Relaxed crystal structures

Fe8N7 (F-43m), relaxed in r2SCAN:
{"group": "F-43m", "cell": {"a": 8.912}, "sites": [["Fe", "16e", 0.1367, 0.1367, 0.1367], ["Fe", "16e", 0.6241, 0.6241, 0.6241], ["N", "4b", 0.5, 0.5, 0.5], ["N", "24g", 0.9965, 0.25, 0.25]]}

Fe5PdN4 (P-4m2), relaxed in r2SCAN:
{"group": "P-4m2", "cell": {"a": 3.035, "c": 12.457}, "sites": [["Fe", "1a", 0, 0, 0], ["N", "2g", 0, 0.5, 0.0928], ["Fe", "2f", 0.5, 0.5, 0.1853], ["N", "2g", 0, 0.5, 0.7215], ["Fe", "2e", 0, 0, 0.3682], ["Pd", "1c", 0.5, 0.5, 0.5]]}

Fe10N9 (P-4m2), relaxed in r2SCAN:
{"group": "P-4m2", "cell": {"a": 3.102, "c": 21.712}, "sites": [["N", "1a", 0, 0, 0], ["Fe", "2g", 0, 0.5, 0.052], ["N", "2f", 0.5, 0.5, 0.104], ["Fe", "2g", 0, 0.5, 0.8441], ["N", "2e", 0, 0, 0.208], ["Fe", "2g", 0, 0.5, 0.2598], ["N", "2f", 0.5, 0.5, 0.312], ["Fe", "2g", 0, 0.5, 0.6364], ["N", "2e", 0, 0, 0.4162], ["Fe", "2g", 0, 0.5, 0.4632]]}
